Relaxed structures: amorphous Si81Al19 oxynitride with 73% N

A learned potential made each cell by melting and quenching, and DFT then relaxed it at 0 K.

A cell of the glass, with its volume free (Al8N42O15Si33), relaxed in r2SCAN+rVV10:
98
Lattice="10.3021 0 0 0 10.3021 0 0 0 10.3021" pbc="T T T"
N 0.111 4.393 0.241
N 7.427 6.162 0.234
N 0.299 7.205 0.395
Si 9.679 0.915 0.542
Al 8.677 4.812 0.609
Si 3.79 2.239 0.677
N 7.498 3.383 0.708
N 5.045 4.832 0.659
O 5.711 9.376 0.655
N 0.505 9.912 0.703
N 3.017 0.733 0.837
N 8.14 0.205 0.894
Si 3.452 5.157 1.068
O 2.668 3.583 1.238
N 0.455 1.907 1.55
Si 0.867 3.556 1.487
Si 6.056 3.742 1.519
Si 1.547 0.554 1.722
N 5.1 2.325 1.814
Si 7.495 6.784 1.797
Si 9.984 7.323 1.92
O 8.437 8.229 2.062
Si 5.372 8.867 2.17
N 8.96 5.887 2.288
N 6.025 7.288 2.435
Si 8.002 9.88 2.453
N 3.497 5.807 2.68
N 3.799 8.784 2.784
N 0.873 4.426 2.994
N 6.252 4.741 2.99
N 6.365 10.062 2.998
Si 5.541 1.301 3.152
N 0.556 7.954 3.228
Si 5.208 6.071 3.337
N 1.704 0.136 3.439
N 9.145 0.154 3.575
Si 9.651 4.899 3.643
Al 3.176 7.361 3.843
N 8.696 3.532 3.853
Al 2.4 4.789 3.899
Si 3.292 9.924 3.939
O 4.196 0.943 3.998
Si 0.295 9.598 3.978
N 6.521 2.246 4.148
Si 7.084 3.926 4.205
Al 8.459 1.713 4.382
O 3.381 3.543 4.597
N 4.699 6.696 4.81
Si 0.451 7.267 4.826
N 9.615 6.036 4.952
N 1.987 6.372 5.069
O 3.489 8.935 5.315
N 0.376 8.854 5.539
N 6.666 4.187 5.834
Si 6.392 2.431 5.932
N 7.865 1.635 6.134
Si 3.462 2.89 6.066
Si 4.532 7.757 6.13
O 2.311 1.761 6.342
N 9.999 3.71 6.61
N 4.91 2.19 6.68
Al 9.464 5.567 6.73
O 8.341 8.982 6.651
Si 2.353 6.029 6.756
O 5.899 8.191 6.833
N 2.836 4.303 7.046
Si 9.879 9.448 7.033
N 10.121 0.928 7.089
Si 9.017 2.358 7.119
Si 6.982 4.801 7.436
N 7.903 6.29 7.431
N 3.458 7.136 7.401
Si 1.087 3.993 7.497
Si 7.4 7.994 7.527
Si 1.356 1.383 7.626
N 0.873 5.734 7.75
N 7.894 3.429 8.151
Al 5.042 1.432 8.395
N 5.613 5.061 8.383
N 0.055 8.656 8.382
O 1.287 2.773 8.522
O 1.978 0.363 8.636
Al 3.971 4.27 8.679
O 4.433 10.133 8.737
O 7.294 8.728 9.011
N 6.651 1.17 9.207
Si 3.477 7.263 9.167
N 4.06 2.623 9.392
O 9.239 1.819 9.572
Si 7.686 2.465 9.557
Si 3.11 10.083 9.628
Al 0.901 5.793 9.711
O 4.985 7.242 9.749
N 2.827 5.689 9.812
Si 5.899 5.89 9.845
Si 0.766 8.634 9.845
N 2.555 8.492 9.854
Si 6.911 9.989 9.991

A cell of the glass, with its volume free (Al8N44O16Si35), relaxed in r2SCAN+rVV10:
103
Lattice="10.4307 0 0 0 10.4307 0 0 0 10.4307" pbc="T T T"
N 9.475 8.385 0.237
Si 3.759 9.35 0.187
O 9.364 0.584 0.317
N 2.186 8.683 0.277
N 1.549 1.395 0.65
N 10.353 5.757 0.735
Si 10.308 1.813 0.769
N 4.135 2.531 0.871
Si 1.49 5.043 0.918
Si 5.271 1.224 1.175
N 7.873 4.163 1.205
O 4.598 10.185 1.327
N 2.839 6.207 1.444
Si 2.596 2.358 1.67
Si 2.161 7.893 1.722
Si 8.978 5.361 1.835
N 1.566 3.766 2.018
N 6.645 1.17 2.117
N 8.197 6.857 2.059
Al 9.312 8.395 2.065
Al 7.871 2.578 2.191
N 9.657 2.109 2.293
O 0.691 8.261 2.589
N 3.03 8.769 2.927
N 8.704 9.916 2.925
Si 3.432 5.596 3.077
Si 7.011 10.156 3.088
N 3.09 1.792 3.192
N 6.213 8.559 3.153
O 4.219 4.252 3.299
N 9.712 4.924 3.366
Si 9.662 0.82 3.476
Si 0.87 4.226 3.529
O 4.522 6.717 3.527
Si 7.314 7.207 3.472
Si 4.558 8.348 3.663
N 1.898 5.606 3.842
Si 1.54 9.201 3.801
N 0.9 0.355 4.015
Al 4.371 2.748 4.21
N 8.802 7.681 4.403
O 6.421 0.237 4.535
Si 1.991 1.747 4.5
N 6.243 2.898 4.497
N 7.344 5.736 4.466
Si 9.131 5.978 4.604
N 8.73 1.612 4.672
N 0.828 3.029 4.721
Si 7.095 1.561 5.159
Si 1.63 6.513 5.221
N 1.632 8.263 5.199
O 4.337 8.849 5.209
Si 6.742 4.358 5.26
Al 9.641 2.899 5.579
N 3.246 2.116 5.7
N 0.058 5.988 5.748
Si 8.726 8.404 5.922
O 5.413 4.756 6.117
N 3.106 6.535 6.09
Si 3.1 8.266 6.113
O 9.865 9.484 6.19
N 8.117 3.921 6.269
O 7.277 8.986 6.352
N 7.077 1.384 6.903
Si 4.315 5.659 6.881
O 8.587 6.958 7.002
Si 3.181 2.733 7.287
N 9.658 2.152 7.402
Si 10.129 6.099 7.408
Al 9.954 0.225 7.469
Si 7.961 2.735 7.534
Si 7.148 10.175 7.502
N 3.259 4.447 7.556
N 5.361 6.869 7.667
N 3.122 8.71 7.71
Al 7.143 6.662 8.011
N 0.469 4.664 8.054
N 5.611 9.856 8.127
N 1.82 2.173 8.281
N 4.554 2.384 8.265
Si 4.703 8.357 8.336
Si 0.308 2.995 8.454
N 8.498 10.015 8.462
Si 2.091 5.053 8.592
N 0.191 7.204 8.583
Si 4.881 0.799 8.771
O 7.506 3.394 8.949
Al 1.683 8.326 8.895
N 0.687 10.126 8.878
O 2.717 6.473 9.104
N 3.483 0.215 9.505
Si 1.904 0.852 9.457
N 8.074 6.031 9.453
Si 4.848 3.123 9.828
Si 9.542 9.776 9.753
O 5.873 1.511 10.02
O 10.148 2.913 9.975
N 5.448 4.741 10.013
Si 9.61 6.854 9.964
N 4.736 8.053 10.037
O 2.192 4.31 10.061
Si 7.245 4.618 10.087
Al 4.167 6.288 10.252
